Relaxed point defects in UN (Fm-3m)

Each is one defect in a periodic cell, named by the atoms that it adds and removes. Nearby atoms may have rearranged, and its site needn't be the most stable one. Unless it was free, the lattice is the bulk crystal's, which may come from another functional.

One N vacancy (N26U27, net moment 29.1 μB), relaxed in PBEsol:
53
Lattice="7.2168 0 -7.2168 -7.2168 -7.2168 0 0 7.2168 -7.2168" pbc="T T T"
U 2.406 2.406 -14.391
N 0.003 0.003 -12.028
U 2.406 0.043 -12.028
U 0.043 2.406 -12.028
U 4.769 2.406 -12.028
U 2.406 4.769 -12.028
N 4.809 4.809 -12.028
U 2.406 2.406 -9.665
U -2.404 -2.404 -9.621
N 0.002 -2.408 -9.624
N -2.408 0.002 -9.624
U -0.001 -0.001 -9.621
N 2.406 0.003 -9.625
N 0.003 2.406 -9.625
N 4.809 2.406 -9.625
N 2.406 4.809 -9.625
N 2.406 2.406 -7.275
N 0.003 -4.811 -7.214
N -2.408 -2.408 -7.215
U -0.001 -2.404 -7.218
N 2.406 -2.408 -7.214
N -4.811 0.003 -7.214
U -2.404 -0.001 -7.218
N 0.002 0.002 -7.215
U 2.406 -0.001 -7.217
N 4.809 0.002 -7.215
N -2.408 2.406 -7.214
U -0.001 2.406 -7.217
U 4.812 2.406 -7.217
N 0.002 4.809 -7.215
U 2.406 4.812 -7.217
N -2.348 -4.811 -4.811
U -2.405 -2.405 -4.811
N 0.003 -2.408 -4.811
N -4.811 -2.348 -4.811
N 2.406 -0.058 -4.811
N -2.408 0.003 -4.811
U -0.001 -0.001 -4.811
U 4.812 -0.001 -4.811
N -0.058 2.406 -4.811
U 2.406 2.406 -4.811
U -0.001 4.812 -4.811
U -2.405 -4.811 -2.405
U -4.811 -2.405 -2.405
N -2.408 -2.408 -2.408
U -0.001 -2.404 -2.404
U -2.404 -0.001 -2.404
N 0.002 0.002 -2.408
U 2.406 -0.001 -2.405
U -0.001 2.406 -2.405
N -4.811 -4.811 -2.348
U -2.404 -2.404 -0.001
U -0.001 -0.001 -0.001
